Rb3AgMg4Sb4 (I4mm)

This crystal was modelled from RbMgSb (P4/nmm; itself a constructed crystal) by replacing 25% of the Rb by Ag in an ordered pattern.

How was it computed?
Structure relaxed by r2SCAN in our DFT code. Also run on that structure: the hybrid HSE06 (our DFT code). Relaxed separately: PBEsol (our DFT code) and the machine-learned potential PET-OMAD-S.

Computing times, on virtual CPUs of a shared AMD EPYC server
Method | k-points | One run
r2SCAN (our DFT code) | 5×5×5 | 2.2 min on 1 CPU
r2SCAN (GPAW) | 5×5×5 | not given
PBEsol (our DFT code) | 5×5×5 | 67 s on 1 CPU
revTPSS (VASP) | 5×5×5 | not given
MS-B86bl (VASP) | 5×5×5 | not given
HSE06 (our DFT code) | 5×5×5 | 3.3 min on 8 CPUs
HISS (our DFT code) | 5×5×5 | 2.4 min on 8 CPUs
PET-OMAD-S | n/a | under 1 s on 1 CPU
One run is the wall time to compute the 12-atom cell from scratch, at fixed geometry with those k-points, plus any analysis of its bands, orbitals and charges, which differs between methods.

An atom moved by 1.3 Å as the cell relaxed, so its bonds may not be those that it was built with. Spin-orbit coupling is left out of the properties listed below, though the crystal holds Sb.

What does the calculation predict?
Property | Method and value
Band gap (eV) | r2SCAN gives 0.22, HSE06 gives 0.44, PBEsol gives 0.00
Formation energy (eV/atom) | r2SCAN gives −0.560, PBEsol gives −0.429, PET-OMAD-S gives −0.431
Volume per atom (Å³) | r2SCAN gives 33.11, PBEsol gives 32.09, PET-OMAD-S gives 31.86
Harmonic-mean electron mass (m_e) | HSE06 gives 0.221
Harmonic-mean hole mass (m_e) | HSE06 gives 0.29

The hybrid HISS in our DFT code disagrees on the harmonic-mean electron mass, giving 0.370 m_e.

What is known of its stability?
At 0 K, PBEsol finds it unstable, with imaginary vibration at the zone centre (down to 31i cm⁻¹).

Where are the atoms?
data_Rb3AgMg4Sb4
_symmetry_space_group_name_H-M 'I4mm'
_symmetry_Int_Tables_number 107
_cell_length_a 6.727
_cell_length_b 6.727
_cell_length_c 17.56
_cell_angle_alpha 90
_cell_angle_beta 90
_cell_angle_gamma 90
loop_
_atom_site_label
_atom_site_fract_x
_atom_site_fract_y
_atom_site_fract_z
Mg1 0.2435 0.2435 0.2573
Ag1 0 0 0.8494
Rb1 0 0 0.4381
Rb2 0 0.5 0.0723
Sb1 0 0 0.1612
Sb2 0 0 0.6663
Sb3 0 0.5 0.3556